Relaxed structures from a DFT study of an interstitial O2 molecule in amorphous In-Ga oxide (In:Ga = 2:1)

They can include metastable forms and reference structures, such as a clean host or a free molecule. Learned potentials proposed many of the starting structures, and made any amorphous part.

A periodic cell (Ga24In48O110, net moment 2 μB), relaxed in r2SCAN:
182
Lattice="13.109 0 0 0 13.109 0 0 0 13.109" pbc="T T T"
In 7.744 6.323 0.019
O 8.351 8.318 0.049
In 10.452 1.13 0.126
O 5.696 6.735 0.108
O 6.319 0.891 0.173
O 1.601 9.778 0.247
In 3.7 10.2 0.228
In 0.285 11.358 0.438
O 8.918 12.655 0.498
In 4.283 0.851 0.599
O 0.999 4.986 0.583
O 8.755 2.141 0.846
O 4.239 3.001 0.761
O 7.097 4.238 0.832
Ga 10.474 9.111 0.933
O 1.065 2.046 1.032
O 11.404 7.474 1.009
O 3.462 12.119 0.96
O 10.854 4.63 1.143
In 7.071 9.681 1.194
In 0.546 7.191 1.416
In 12.79 3.759 1.586
O 11.879 10.247 1.627
In 2.751 4.565 1.656
O 4.87 9.42 1.736
In 9.014 3.943 1.825
O 9.144 10.111 1.843
In 7.486 0.449 1.898
Ga 5.692 3.663 1.902
In 4.777 7.279 1.937
O 2.639 6.793 1.975
O 6.459 11.648 2.017
In 10.363 11.886 2.005
O 8.849 6.052 2.128
O 11.262 0.661 2.191
O 0.908 12.262 2.227
O 4.614 5.056 2.456
Ga 10.787 6.386 2.504
O 6.747 7.872 2.528
Ga 2.702 12.409 2.627
In 0.212 1.093 2.676
O 12.672 5.782 2.687
O 3.672 0.886 2.813
O 6.301 2.225 2.974
O 0.773 8.529 2.999
O 1.647 3.628 3.152
O 10.279 8.194 3.302
O 12.106 2.874 3.385
O 8.856 0.049 3.456
Ga 7.634 6.598 3.465
In 5.463 10.765 3.636
O 9.223 3.198 3.674
In 12.518 9.884 3.671
O 6.671 5.002 3.787
Ga 9.351 9.78 3.778
O 3.358 11.133 3.774
In 10.4 1.567 3.995
In 2.207 7.365 3.956
O 10.76 11.031 4.011
O 7.635 10.427 4.232
O 10.681 5.716 4.318
O 4.277 7.084 4.273
O 1.128 0.952 4.502
In 4.901 1.242 4.481
In 12.546 4.674 4.535
Ga 4.875 5.301 4.474
Ga 2.162 2.661 4.679
In 7.489 3.273 4.667
O 3.839 3.85 4.919
O 0.607 11.25 4.858
O 5.828 12.529 4.978
O 7.837 7.146 5.202
Ga 2.319 10.678 5.235
O 1.112 6.194 5.291
In 10.317 7.453 5.349
In 7.992 12.38 5.272
O 2.408 8.835 5.52
O 11.586 0.875 5.585
O 12.099 8.751 5.55
O 5.262 9.662 5.554
O 9.431 9.325 5.698
Ga 0.106 12.885 5.727
O 0.905 3.54 5.806
O 8.825 1.44 5.892
O 3.338 1.635 5.888
O 6.087 2.354 5.887
In 7.365 9.233 6.03
O 11.413 3.884 6.259
O 5.34 5.748 6.299
O 7.997 4.432 6.39
In 4.452 7.858 6.394
In 0.699 8.02 6.571
In 11.045 10.422 6.559
O 2.993 11.561 6.701
O 9.583 11.941 6.662
Ga 7.124 6.095 6.76
Ga 1.288 5.017 6.892
Ga 10.158 0.525 6.97
In 4.309 3.371 6.994
O 7.166 11.178 7.021
In 5.115 11.475 6.986
In 12.593 2.428 7.069
O 12.358 11.896 7.139
O 0.844 0.805 7.235
O 9.597 6.82 7.186
In 9.886 4.702 7.267
O 6.542 7.901 7.424
In 7.522 2.334 7.49
O 2.965 4.947 7.633
O 0.121 6.32 7.594
In 2.892 0.446 7.66
O 0.735 9.643 7.805
O 4.967 0.257 8.044
O 3.125 7.743 8.024
O 11.251 1.185 8.302
O 10.754 9.325 8.347
O 8.51 0.598 8.387
O 5.863 3.227 8.467
O 0.523 3.84 8.454
O 4.584 10.18 8.591
O 3.205 2.305 8.736
O 8.899 3.401 8.731
In 2.554 10.085 8.702
O 7.165 5.818 8.761
Ga 10.278 7.569 8.781
In 8.018 11.692 8.865
In 12.995 12.884 8.92
Ga 3.094 6.19 9.006
O 10.638 5.581 9.096
Ga 7.032 7.766 9.252
O 2.122 12.215 9.297
Ga 1.64 2.807 9.51
O 11.392 3.265 9.522
In 12.744 5.669 9.476
In 12.562 9.552 9.461
O 7.468 9.706 9.528
Ga 6.035 4.585 9.769
In 9.5 1.739 9.911
In 5.394 1.084 9.954
O 8.828 7.55 10
O 11.877 7.635 9.987
O 0.69 1.329 10.101
O 4.473 5.588 10.141
In 8.926 5.185 10.24
O 1.633 6.071 10.165
O 12.138 11.451 10.157
O 6.343 12.236 10.194
O 1.355 9.475 10.363
O 12.107 3.001 10.47
In 5.524 10.195 10.48
O 5.769 7.99 10.594
O 9.137 11.459 10.797
O 7.645 1.309 10.926
O 5.541 2.99 11.004
Ga 2.676 12.476 11.084
O 10.703 0.696 11.177
O 1.766 3.441 11.308
O 7.154 4.959 11.303
In 8.635 9.369 11.33
Ga 10.848 11.955 11.334
O 3.793 11.016 11.409
O 3.771 0.883 11.503
O 9.505 3.38 11.481
O 12.336 5.25 11.565
Ga 4.642 6.858 11.704
In 3.795 3.553 11.824
Ga 1.389 5.451 11.935
Ga 1.759 8.64 11.881
In 11.426 7.236 11.992
In 7.469 12.519 12.016
O 9.719 5.923 12.146
In 0.576 1.614 12.185
O 3.533 8.285 12.163
O 10.672 9.298 12.155
O 1.215 12.697 12.19
In 7.404 2.863 12.283
O 6.831 10.471 12.312
Ga 10.894 4.277 12.381
O 0.617 7.301 12.426
O 3.284 5.458 12.51
O 11.9 2.658 12.929
O 11.526 12.217 13.046

A periodic cell (Ga24In48O110, net moment 2 μB), relaxed in HSE06:
182
Lattice="13.109 0 0 0 13.109 0 0 0 13.109" pbc="T T T"
In 7.71 6.307 0.009
O 8.237 8.296 0.01
In 10.458 1.123 0.128
O 5.663 6.684 0.113
O 6.332 0.864 0.194
O 1.599 9.814 0.231
In 3.695 10.194 0.227
In 0.302 11.397 0.441
O 8.93 12.66 0.519
In 4.303 0.838 0.586
O 1.004 4.958 0.582
O 4.237 2.982 0.745
O 8.766 2.15 0.814
O 7.093 4.224 0.828
O 1.021 2.054 1.024
O 11.407 7.465 1.023
Ga 10.542 9.13 0.965
O 3.492 12.115 0.953
O 10.832 4.609 1.121
In 7.059 9.666 1.191
In 0.54 7.146 1.431
In 12.76 3.75 1.557
O 11.911 10.277 1.637
In 2.742 4.549 1.673
O 4.869 9.398 1.707
In 9.005 3.935 1.82
O 9.162 10.089 1.827
In 7.492 0.434 1.906
Ga 5.68 3.644 1.892
In 4.766 7.266 1.936
O 2.627 6.767 1.993
O 6.483 11.619 2.046
In 10.363 11.884 2.007
O 8.846 6.035 2.146
O 11.274 0.648 2.19
O 0.945 12.296 2.214
O 4.606 5.027 2.463
Ga 10.772 6.386 2.516
O 6.729 7.856 2.528
Ga 2.736 12.404 2.617
In 0.225 1.108 2.68
O 12.653 5.74 2.671
O 3.716 0.865 2.811
O 6.304 2.229 2.975
O 0.746 8.496 3
O 1.676 3.587 3.154
O 10.277 8.192 3.307
O 12.101 2.878 3.366
O 8.854 0.056 3.46
Ga 7.627 6.602 3.471
O 9.202 3.17 3.657
In 12.538 9.891 3.68
In 5.483 10.771 3.66
O 6.661 5.015 3.807
Ga 9.358 9.78 3.775
O 3.381 11.127 3.768
In 10.403 1.563 3.978
In 2.195 7.363 3.963
O 10.768 11.022 3.985
O 10.702 5.736 4.328
O 4.255 7.084 4.259
O 7.651 10.431 4.25
O 1.113 0.966 4.507
In 4.923 1.234 4.484
In 12.533 4.662 4.529
Ga 4.869 5.312 4.486
Ga 2.167 2.663 4.696
In 7.487 3.296 4.669
O 0.629 11.259 4.843
O 3.832 3.879 4.971
O 5.849 12.532 4.99
O 7.857 7.163 5.2
Ga 2.339 10.683 5.233
O 1.089 6.204 5.292
In 10.321 7.466 5.349
In 8 12.385 5.276
O 2.397 8.839 5.513
O 12.1 8.772 5.548
O 11.582 0.885 5.569
O 5.281 9.661 5.569
O 9.442 9.332 5.699
Ga 0.104 12.889 5.717
O 0.9 3.553 5.804
O 8.818 1.444 5.906
O 3.353 1.627 5.873
O 6.098 2.36 5.876
In 7.383 9.249 6.042
O 11.42 3.896 6.271
O 5.354 5.821 6.287
O 8.006 4.455 6.385
In 4.467 7.861 6.388
In 0.688 8.035 6.56
In 11.038 10.429 6.568
O 9.595 11.957 6.627
O 3.025 11.576 6.683
Ga 7.136 6.117 6.757
Ga 1.284 5.028 6.893
Ga 10.16 0.536 6.956
In 4.285 3.352 7.009
O 7.174 11.186 7.042
In 5.126 11.476 7.013
In 12.597 2.429 7.055
O 12.367 11.891 7.12
O 0.844 0.805 7.227
O 9.641 6.816 7.182
In 9.888 4.704 7.27
O 6.584 7.922 7.434
In 7.516 2.341 7.482
O 2.959 4.952 7.637
O 0.164 6.349 7.62
In 2.891 0.436 7.654
O 0.76 9.628 7.821
O 3.172 7.75 8.031
O 4.955 0.253 8.076
O 11.256 1.187 8.28
O 10.787 9.312 8.334
O 8.492 0.592 8.396
O 5.859 3.259 8.438
O 0.507 3.845 8.452
O 4.576 10.208 8.619
O 3.171 2.301 8.697
O 8.895 3.393 8.713
In 2.559 10.072 8.73
O 7.17 5.83 8.767
Ga 10.284 7.57 8.785
In 7.991 11.702 8.897
In 12.994 12.889 8.902
Ga 3.091 6.196 9.003
O 10.637 5.582 9.105
Ga 7.035 7.779 9.262
O 2.119 12.207 9.294
Ga 1.624 2.801 9.499
O 11.385 3.259 9.504
In 12.746 5.697 9.483
In 12.572 9.55 9.457
O 7.465 9.719 9.557
Ga 6.027 4.593 9.754
In 9.461 1.737 9.908
In 5.395 1.056 9.984
O 8.831 7.565 9.992
O 11.868 7.646 10.01
O 0.666 1.332 10.094
O 4.474 5.604 10.141
O 12.127 11.454 10.129
In 8.917 5.2 10.231
O 1.631 6.062 10.171
O 6.348 12.235 10.219
O 12.08 3.021 10.44
O 1.347 9.456 10.37
In 5.528 10.199 10.499
O 5.768 8.001 10.602
O 9.139 11.45 10.809
O 7.626 1.305 10.943
O 5.524 2.981 10.985
Ga 2.68 12.461 11.079
O 10.655 0.702 11.175
O 1.787 3.42 11.296
O 7.15 4.938 11.29
Ga 10.85 11.972 11.313
O 9.493 3.393 11.444
In 8.62 9.368 11.353
O 3.787 10.996 11.41
O 3.795 0.845 11.498
O 12.316 5.256 11.564
Ga 4.634 6.867 11.703
In 3.802 3.57 11.825
Ga 1.397 5.457 11.944
Ga 1.744 8.641 11.9
In 11.398 7.221 12.005
In 7.483 12.518 12.035
O 9.692 5.92 12.144
In 0.585 1.626 12.173
O 3.515 8.278 12.168
O 10.637 9.256 12.191
O 1.231 12.721 12.19
In 7.412 2.873 12.27
O 6.83 10.498 12.327
Ga 10.874 4.271 12.365
O 3.273 5.45 12.504
O 0.618 7.293 12.453
O 11.887 2.649 12.896
O 11.536 12.214 13.022

A periodic cell (Ga24In48O110, charge -1, net moment 1 μB), relaxed in r2SCAN:
182
Lattice="13.109 0 0 0 13.109 0 0 0 13.109" pbc="T T T"
In 10.44 1.122 0.06
O 5.656 6.666 0.105
O 6.285 0.959 0.177
O 1.687 9.919 0.225
In 3.887 10.3 0.169
In 0.304 11.428 0.386
O 8.848 12.697 0.539
In 4.242 0.934 0.59
O 0.966 5.013 0.613
O 8.77 2.195 0.73
O 4.213 3.077 0.758
O 7.103 4.27 0.805
Ga 10.568 9.203 0.912
O 3.446 12.182 0.931
O 10.856 4.586 0.986
O 1.008 2.077 1.054
O 11.36 7.523 1.075
In 7.04 9.72 1.183
In 12.726 3.768 1.539
In 0.529 7.193 1.47
O 11.934 10.311 1.573
In 9.041 3.977 1.748
In 2.726 4.607 1.698
O 4.824 9.451 1.838
O 9.161 10.092 1.782
In 7.436 0.521 1.907
Ga 5.695 3.743 1.888
In 4.762 7.305 1.925
O 2.619 6.805 2.023
In 10.293 11.951 1.992
O 8.903 6.055 2.122
O 6.458 11.701 2.074
O 11.245 0.709 2.177
O 0.877 12.251 2.261
O 6.784 7.855 2.386
O 4.601 5.102 2.478
Ga 10.738 6.506 2.638
Ga 2.696 12.418 2.611
In 0.19 1.123 2.703
O 12.563 5.804 2.67
O 3.642 0.915 2.809
O 0.837 8.641 2.925
O 6.274 2.273 2.952
O 1.611 3.696 3.193
O 8.826 0.153 3.439
O 12.088 2.923 3.363
Ga 7.687 6.679 3.439
O 10.01 8.12 3.414
In 12.698 10.153 3.542
O 9.213 3.259 3.611
In 5.425 10.77 3.643
O 6.689 5.068 3.754
Ga 9.347 9.799 3.77
O 3.325 11.174 3.801
O 10.76 11.052 3.898
In 10.392 1.638 4.007
In 2.23 7.52 3.982
O 7.629 10.439 4.207
O 4.284 7.159 4.304
O 1.123 1.046 4.519
In 4.872 1.271 4.476
In 12.574 4.705 4.517
Ga 4.91 5.377 4.497
O 10.741 5.834 4.474
In 7.477 3.309 4.626
Ga 2.155 2.731 4.706
O 3.823 3.946 4.945
O 0.631 11.397 4.928
O 5.81 12.563 4.977
O 1.057 6.29 5.216
O 7.705 7.264 5.163
O 12.155 8.969 5.228
In 7.955 12.413 5.206
Ga 2.324 10.748 5.31
In 10.386 7.574 5.514
O 11.616 0.992 5.591
O 2.341 8.907 5.594
O 5.244 9.72 5.583
O 9.428 9.408 5.745
Ga 0.098 13.011 5.779
O 8.847 1.621 5.883
O 3.332 1.698 5.902
O 6.064 2.378 5.856
O 0.941 3.626 5.865
In 7.353 9.292 6.033
O 11.436 3.889 6.19
O 5.38 5.804 6.317
O 9.675 12.109 6.293
O 7.92 4.433 6.354
In 11.082 10.521 6.422
In 4.485 7.887 6.452
In 0.466 8.162 6.552
Ga 7.207 6.176 6.748
O 3.031 11.67 6.714
Ga 1.4 5.185 6.762
Ga 10.144 0.619 6.938
In 4.315 3.415 6.995
O 7.201 11.241 7.036
In 5.136 11.538 7.002
In 12.601 2.525 7.145
In 9.843 4.622 7.125
O 9.308 6.698 7.148
O 12.288 11.997 7.183
O 0.821 0.871 7.285
O 6.55 7.966 7.449
In 7.494 2.341 7.467
O 2.981 4.982 7.65
O 11.403 8.461 7.572
In 2.879 0.504 7.686
O 0.354 6.412 7.652
O 0.774 9.78 7.8
O 4.968 0.321 8.06
O 3.244 7.792 8.132
O 8.529 0.577 8.336
O 11.185 1.357 8.311
O 5.843 3.205 8.486
O 9.858 10.644 8.456
O 0.389 3.848 8.568
O 4.589 10.244 8.59
O 8.899 3.417 8.667
Ga 10.337 7.382 8.653
O 3.137 2.351 8.764
O 7.105 5.821 8.774
In 2.57 10.095 8.782
O 10.7 5.476 8.957
Ga 3.077 6.218 9.04
In 7.935 11.73 8.955
In 12.962 12.911 8.984
Ga 6.991 7.759 9.262
O 2.052 12.286 9.302
In 12.768 5.659 9.442
In 12.571 9.463 9.394
O 10.229 9.821 9.412
Ga 1.567 2.837 9.543
O 7.387 9.7 9.638
In 9.57 1.773 9.839
Ga 6.023 4.588 9.771
O 8.86 7.52 9.853
In 5.404 1.128 9.968
O 11.808 7.608 10.024
O 0.468 1.461 10.104
In 8.936 5.186 10.142
O 4.425 5.515 10.197
O 1.633 6.078 10.201
O 12.143 11.387 10.192
O 6.285 12.245 10.235
O 1.333 9.341 10.339
In 5.463 10.172 10.51
O 5.689 7.947 10.571
O 7.644 1.32 10.882
O 5.525 3.013 11.03
O 8.997 11.464 11.049
O 10.666 0.636 11.118
Ga 2.657 12.515 11.073
In 8.784 9.296 11.2
O 1.772 3.45 11.344
O 9.587 3.399 11.301
O 7.196 4.937 11.28
O 3.624 10.961 11.28
Ga 10.798 11.908 11.339
O 3.78 0.875 11.496
O 12.379 5.205 11.514
Ga 4.593 6.87 11.726
In 3.796 3.678 11.807
Ga 1.777 8.709 11.95
Ga 1.348 5.484 11.96
In 11.456 7.2 12.042
O 9.708 5.951 12.069
In 7.347 12.521 12.084
In 0.567 1.687 12.17
In 7.408 2.88 12.235
O 3.551 8.325 12.234
O 10.718 9.275 12.163
O 1.195 12.786 12.166
Ga 10.928 4.235 12.256
O 0.6 7.352 12.479
O 6.231 10.638 12.524
O 3.226 5.531 12.55
O 11.89 2.627 12.783
O 8.139 8.403 12.955
O 11.484 12.232 13.044
In 7.719 6.358 13.069

A periodic cell (Ga24In48O110, charge -1, net moment 1 μB), relaxed in HSE06:
182
Lattice="13.109 0 0 0 13.109 0 0 0 13.109" pbc="T T T"
In 10.438 1.117 0.063
O 5.619 6.632 0.086
O 6.311 0.936 0.189
O 1.692 9.947 0.23
In 3.888 10.293 0.167
In 0.319 11.456 0.398
In 4.278 0.93 0.575
O 0.961 5.005 0.621
O 8.863 12.702 0.559
O 8.78 2.222 0.691
O 4.225 3.067 0.743
O 7.117 4.293 0.806
O 10.847 4.544 0.922
Ga 10.613 9.192 0.946
O 3.502 12.182 0.92
O 0.963 2.104 1.045
O 11.373 7.502 1.091
In 7.038 9.698 1.177
In 12.695 3.764 1.514
In 0.507 7.141 1.487
O 11.947 10.342 1.59
In 9.052 3.994 1.735
In 2.714 4.601 1.711
O 4.839 9.43 1.815
O 9.173 10.061 1.783
In 7.44 0.496 1.916
Ga 5.699 3.745 1.884
In 4.757 7.288 1.912
O 2.608 6.798 2.028
In 10.301 11.941 1.99
O 6.484 11.668 2.09
O 11.25 0.696 2.172
O 0.925 12.314 2.224
O 8.968 6.034 2.257
O 6.781 7.806 2.36
O 4.587 5.086 2.475
Ga 2.733 12.423 2.585
In 0.197 1.141 2.698
O 12.527 5.755 2.679
Ga 10.755 6.539 2.726
O 3.682 0.906 2.8
O 6.279 2.275 2.941
O 0.785 8.602 2.929
O 1.633 3.673 3.197
O 12.077 2.925 3.341
O 8.819 0.151 3.444
Ga 7.652 6.647 3.452
O 10.179 8.193 3.452
O 9.194 3.226 3.581
In 12.668 10.12 3.571
In 5.439 10.772 3.652
O 6.656 5.054 3.767
Ga 9.36 9.804 3.781
O 3.345 11.173 3.776
O 10.755 11.069 3.897
In 10.392 1.63 3.986
In 2.234 7.551 3.97
O 7.644 10.434 4.221
O 4.271 7.167 4.289
O 1.096 1.077 4.521
In 4.886 1.259 4.473
In 12.556 4.671 4.53
Ga 4.89 5.389 4.516
In 7.477 3.307 4.616
O 10.812 5.889 4.577
Ga 2.145 2.738 4.723
O 0.642 11.424 4.877
O 3.788 3.994 5.005
O 5.829 12.565 4.974
O 1.081 6.322 5.204
O 7.715 7.288 5.15
In 7.961 12.41 5.209
O 12.187 9.024 5.303
Ga 2.328 10.778 5.284
O 11.589 0.973 5.572
In 10.435 7.621 5.58
O 2.328 8.941 5.573
O 5.256 9.72 5.586
O 6.058 2.389 5.839
O 9.435 9.423 5.76
Ga 0.087 13.021 5.759
O 8.816 1.615 5.88
O 3.338 1.695 5.88
O 0.921 3.652 5.872
In 7.362 9.3 6.037
O 11.399 3.826 6.178
O 7.925 4.449 6.329
O 5.396 5.873 6.304
O 9.659 12.116 6.322
In 11.072 10.547 6.447
In 4.508 7.895 6.451
In 0.507 8.176 6.57
Ga 1.436 5.225 6.712
Ga 7.226 6.199 6.74
O 3.053 11.707 6.672
Ga 10.126 0.642 6.921
In 4.282 3.387 7.009
O 7.187 11.242 7.045
In 5.13 11.538 7.02
In 9.845 4.638 7.102
In 12.591 2.527 7.17
O 9.295 6.698 7.154
O 12.322 11.986 7.166
O 0.813 0.878 7.274
In 7.484 2.364 7.45
O 6.574 7.987 7.455
O 0.369 6.409 7.638
O 11.382 8.449 7.592
In 2.874 0.501 7.677
O 2.972 4.98 7.654
O 0.786 9.755 7.852
O 4.95 0.315 8.093
O 3.246 7.786 8.109
O 8.494 0.59 8.339
O 11.168 1.346 8.299
O 5.832 3.229 8.459
O 9.868 10.652 8.493
O 8.897 3.421 8.634
O 0.334 3.823 8.611
O 4.569 10.259 8.608
O 3.091 2.354 8.717
Ga 10.324 7.376 8.671
O 7.103 5.83 8.779
In 2.568 10.08 8.835
O 10.696 5.482 8.947
Ga 3.062 6.22 9.031
In 7.934 11.733 8.95
In 12.986 12.889 8.963
Ga 6.994 7.769 9.266
O 2.062 12.273 9.301
In 12.766 5.665 9.429
In 12.571 9.446 9.426
O 10.221 9.828 9.419
Ga 1.545 2.823 9.543
O 7.395 9.707 9.651
In 9.55 1.774 9.815
Ga 6.005 4.596 9.755
O 8.852 7.524 9.862
In 5.433 1.105 9.991
O 11.802 7.603 10.044
O 0.476 1.423 10.103
In 8.927 5.179 10.115
O 4.421 5.543 10.187
O 1.621 6.067 10.197
O 12.137 11.389 10.171
O 6.313 12.236 10.242
O 1.324 9.338 10.376
In 5.481 10.183 10.514
O 5.685 7.962 10.569
O 7.614 1.329 10.881
O 5.505 3.021 11.014
O 10.599 0.637 11.121
O 9.008 11.45 11.068
Ga 2.675 12.508 11.071
O 9.582 3.405 11.246
In 8.78 9.296 11.217
O 1.785 3.42 11.339
O 7.191 4.918 11.26
O 3.638 10.95 11.281
Ga 10.804 11.926 11.325
O 3.819 0.845 11.488
O 12.367 5.207 11.504
Ga 4.571 6.882 11.709
In 3.793 3.685 11.813
Ga 1.336 5.494 11.964
Ga 1.759 8.706 11.989
O 9.671 5.944 12.055
In 11.424 7.17 12.058
In 7.372 12.511 12.089
In 0.574 1.68 12.163
In 7.413 2.884 12.226
Ga 10.93 4.196 12.21
O 3.534 8.324 12.241
O 10.694 9.226 12.196
O 1.229 12.798 12.178
O 3.203 5.522 12.534
O 0.594 7.343 12.504
O 6.256 10.648 12.524
O 11.885 2.594 12.731
O 8.066 8.379 12.922
In 7.665 6.346 12.974
O 11.506 12.235 13.021

A periodic cell (Ga24In48O110, charge -2), relaxed in r2SCAN:
182
Lattice="13.109 0 0 0 13.109 0 0 0 13.109" pbc="T T T"
In 10.434 1.14 0.059
O 5.637 6.629 0.076
In 3.931 10.316 0.142
O 6.297 0.955 0.154
O 1.719 9.94 0.256
In 0.312 11.428 0.374
O 8.845 12.699 0.518
In 4.256 0.943 0.569
O 0.933 5.021 0.634
O 8.759 2.203 0.731
O 4.226 3.084 0.753
O 7.109 4.292 0.812
Ga 10.604 9.178 0.942
O 3.479 12.188 0.917
O 10.861 4.549 0.975
O 1.002 2.081 1.062
O 11.37 7.488 1.093
In 7.056 9.713 1.146
In 0.504 7.179 1.506
In 12.718 3.757 1.561
O 11.959 10.31 1.567
In 9.042 3.994 1.745
In 2.716 4.62 1.687
O 4.846 9.452 1.826
O 9.166 10.064 1.762
In 7.431 0.517 1.89
Ga 5.699 3.768 1.9
In 4.737 7.311 1.881
In 10.298 11.945 1.942
O 2.6 6.819 2.04
O 6.469 11.695 2.054
O 11.237 0.72 2.166
O 8.934 6.064 2.177
O 0.891 12.268 2.239
O 6.784 7.807 2.313
O 4.584 5.121 2.474
Ga 2.71 12.411 2.587
In 0.186 1.117 2.706
O 12.532 5.786 2.707
Ga 10.739 6.529 2.701
O 3.645 0.912 2.798
O 6.266 2.279 2.944
O 0.798 8.644 2.95
O 1.612 3.703 3.185
O 8.803 0.172 3.431
O 12.082 2.921 3.384
Ga 7.646 6.656 3.425
O 10.153 8.185 3.427
O 9.216 3.266 3.606
In 12.679 10.193 3.563
In 5.439 10.767 3.63
O 6.664 5.046 3.739
Ga 9.371 9.819 3.773
O 10.736 11.115 3.845
O 3.333 11.159 3.773
In 10.38 1.629 4
In 2.222 7.567 3.998
O 7.63 10.433 4.185
O 4.267 7.181 4.312
O 1.115 1.08 4.52
In 4.871 1.263 4.467
In 12.549 4.703 4.548
Ga 4.889 5.397 4.5
O 10.721 5.852 4.541
In 7.478 3.299 4.619
Ga 2.149 2.747 4.705
O 0.667 11.458 4.89
O 3.792 3.979 4.961
O 5.815 12.562 4.962
O 7.683 7.281 5.127
O 1.035 6.312 5.202
In 7.961 12.405 5.195
O 12.177 9.104 5.274
Ga 2.332 10.771 5.296
O 11.609 1.011 5.593
In 10.388 7.595 5.569
O 2.317 8.937 5.633
O 5.242 9.728 5.575
O 9.424 9.428 5.721
O 6.055 2.38 5.848
Ga 0.097 13.032 5.776
O 8.839 1.621 5.872
O 3.334 1.704 5.89
O 0.943 3.648 5.876
In 7.353 9.292 6.024
O 11.427 3.905 6.22
O 7.911 4.429 6.341
O 5.386 5.822 6.3
O 9.678 12.117 6.293
In 4.489 7.904 6.473
In 11.051 10.51 6.547
In 0.422 8.183 6.592
Ga 1.466 5.221 6.709
O 3.04 11.702 6.689
Ga 7.211 6.192 6.751
Ga 10.143 0.627 6.938
In 4.316 3.4 6.997
O 7.202 11.239 7.017
In 5.139 11.544 7.01
In 9.828 4.68 7.12
In 12.598 2.544 7.165
O 9.175 6.724 7.185
O 12.314 12.018 7.166
O 0.826 0.899 7.28
O 6.53 7.981 7.447
O 11.405 8.205 7.426
In 7.502 2.345 7.455
O 3.013 4.984 7.647
In 2.876 0.511 7.685
O 0.526 6.436 7.704
O 0.691 9.762 7.905
O 4.959 0.325 8.06
O 3.254 7.802 8.162
O 8.539 0.572 8.326
O 11.187 1.359 8.315
O 9.952 10.612 8.447
O 5.843 3.171 8.492
O 0.35 3.84 8.611
O 4.56 10.244 8.572
O 3.113 2.366 8.748
O 8.898 3.428 8.656
Ga 10.27 7.473 8.693
O 7.027 5.805 8.763
In 2.542 10.063 8.817
O 10.682 5.516 8.936
In 8.084 11.637 8.901
Ga 3.039 6.217 9.044
In 12.969 12.91 8.967
Ga 6.958 7.73 9.268
O 2.054 12.275 9.291
In 12.752 5.684 9.411
O 10.303 9.549 9.383
In 12.53 9.496 9.548
Ga 1.553 2.838 9.553
O 7.408 9.651 9.626
In 9.562 1.777 9.82
Ga 6.003 4.57 9.774
O 8.785 7.406 9.916
In 5.461 1.104 9.959
O 11.818 7.581 10.04
O 0.48 1.441 10.113
In 8.937 5.174 10.135
O 4.393 5.493 10.216
O 1.622 6.067 10.227
O 6.372 12.212 10.168
O 12.201 11.445 10.258
O 1.33 9.34 10.41
O 5.625 7.954 10.542
In 5.497 10.189 10.466
O 7.628 1.329 10.868
O 5.517 3.009 11.033
O 9.028 11.421 11.047
O 10.622 0.642 11.126
In 8.886 9.255 11.13
Ga 2.674 12.506 11.055
O 3.634 10.942 11.244
O 9.588 3.387 11.293
O 7.195 4.922 11.275
Ga 10.8 11.924 11.33
O 1.774 3.432 11.36
O 3.822 0.842 11.47
O 12.383 5.19 11.506
Ga 4.572 6.871 11.71
In 3.796 3.7 11.802
Ga 1.316 5.473 11.973
Ga 1.783 8.699 12.013
In 7.369 12.503 12.044
O 9.711 5.925 12.091
In 11.466 7.165 12.062
In 0.578 1.676 12.176
In 7.399 2.881 12.238
Ga 10.934 4.216 12.248
O 10.769 9.236 12.196
O 1.241 12.79 12.184
O 3.55 8.307 12.3
O 0.595 7.348 12.513
O 6.197 10.657 12.514
O 3.192 5.524 12.581
O 11.9 2.613 12.767
O 8.111 8.411 12.883
In 7.705 6.37 13.026
O 11.49 12.245 13.044
